Relaxed structures from a DFT study of the reaction As (adatom) + Si (top layer) → As (top layer) + Si (adatom) (an adatom's exchange into the top layer) on clean Si(001)-2×1, strained by −1.5% in its plane

They can include metastable forms and reference structures, such as a clean host or a free molecule. Learned potentials proposed many of the starting structures, and made any amorphous part.

A slab (AsH32Si112, net moment 1 μB), relaxed in r2SCAN+rVV10 with the first 64 atoms held:
145
Lattice="15.1441 0 0 0 15.1441 0 0 0 22.5" pbc="T T F"
H 1.893 0.771 6
H 5.679 0.771 6
H 9.465 0.771 6
H 13.251 0.771 6
H 1.893 3.015 6
H 5.679 3.015 6
H 9.465 3.015 6
H 13.251 3.015 6
H 1.893 4.557 6
H 5.679 4.557 6
H 9.465 4.557 6
H 13.251 4.557 6
H 1.893 6.801 6
H 5.679 6.801 6
H 9.465 6.801 6
H 13.251 6.801 6
H 1.893 8.343 6
H 5.679 8.343 6
H 9.465 8.343 6
H 13.251 8.343 6
H 1.893 10.587 6
H 5.679 10.587 6
H 9.465 10.587 6
H 13.251 10.587 6
H 1.893 12.129 6
H 5.679 12.129 6
H 9.465 12.129 6
H 13.251 12.129 6
H 1.893 14.373 6
H 5.679 14.373 6
H 9.465 14.373 6
H 13.251 14.373 6
Si 1.893 1.893 6.98
Si 5.679 1.893 6.98
Si 9.465 1.893 6.98
Si 13.251 1.893 6.98
Si 1.893 5.679 6.98
Si 5.679 5.679 6.98
Si 9.465 5.679 6.98
Si 13.251 5.679 6.98
Si 1.893 9.465 6.98
Si 5.679 9.465 6.98
Si 9.465 9.465 6.98
Si 13.251 9.465 6.98
Si 1.893 13.251 6.98
Si 5.679 13.251 6.98
Si 9.465 13.251 6.98
Si 13.251 13.251 6.98
Si 0 1.893 8.354
Si 3.786 1.893 8.354
Si 7.572 1.893 8.354
Si 11.358 1.893 8.354
Si 0 5.679 8.354
Si 3.786 5.679 8.354
Si 7.572 5.679 8.354
Si 11.358 5.679 8.354
Si 0 9.465 8.354
Si 3.786 9.465 8.354
Si 7.572 9.465 8.354
Si 11.358 9.465 8.354
Si 0 13.251 8.354
Si 3.786 13.251 8.354
Si 7.572 13.251 8.354
Si 11.358 13.251 8.354
Si 15.124 0.001 9.725
Si 3.821 3.791 9.739
Si 7.518 3.789 9.736
Si 11.368 3.79 9.736
Si 15.086 3.786 9.725
Si 3.827 7.56 9.705
Si 7.546 7.571 9.711
Si 11.417 7.571 9.722
Si 15.132 7.57 9.718
Si 3.788 11.368 9.709
Si 7.525 11.359 9.725
Si 11.381 11.362 9.726
Si 15.084 11.359 9.723
Si 3.856 15.142 9.731
Si 7.559 15.142 9.734
Si 11.403 15.137 9.743
Si 1.921 0.003 10.999
Si 1.873 3.788 11.001
Si 9.436 3.801 11.037
Si 1.918 7.571 11.005
Si 9.479 7.57 10.987
Si 1.866 11.359 11.005
Si 9.453 11.365 11.018
Si 9.476 15.122 11.049
Si 5.681 7.535 11.143
Si 5.639 11.389 11.146
Si 5.718 -0.001 11.208
Si 13.277 0 11.196
Si 5.673 3.802 11.225
Si 13.226 3.782 11.19
Si 13.288 7.565 11.175
Si 13.231 11.362 11.191
Si 1.898 1.895 12.346
Si 9.529 9.456 12.321
Si 1.896 13.255 12.345
Si 9.463 1.895 12.366
Si 1.9 5.679 12.35
Si 9.419 5.714 12.369
Si 1.915 9.465 12.35
Si 9.467 13.22 12.415
Si 5.608 9.46 12.461
Si 5.69 1.895 12.629
Si 13.253 1.894 12.617
Si 13.272 5.68 12.601
Si 13.298 9.451 12.586
Si 5.684 13.239 12.628
Si 13.259 13.254 12.617
Si 5.713 5.706 12.657
Si 7.606 9.453 13.637
Si 11.257 5.768 13.829
Si 11.302 9.405 13.823
Si 3.692 1.784 13.891
Si 11.263 1.796 13.9
Si 0.103 2.001 13.889
Si 7.678 1.999 13.917
Si 0.106 5.562 13.897
Si 3.698 5.801 13.894
Si 3.726 9.354 13.885
Si 0.12 9.571 13.886
Si 0.106 13.132 13.891
Si 11.276 13.321 13.902
Si 3.689 13.37 13.887
Si 7.708 5.701 13.983
Si 7.648 13.122 13.97
Si 2.807 3.794 14.633
Si 1.01 7.566 14.627
Si 2.822 11.354 14.622
Si 0.994 15.139 14.63
Si 10.353 3.792 14.657
Si 8.588 15.137 14.677
Si 10.746 11.332 14.994
Si 8.414 7.703 15.082
Si 8.393 11.183 15.133
As 10.844 7.589 15.317
Si 3.209 0.003 15.391
Si 0.591 3.779 15.39
Si 8.152 3.816 15.377
Si 3.228 7.582 15.389
Si 0.606 11.349 15.386
Si 10.805 15.136 15.364
Si 7.094 9.42 15.994
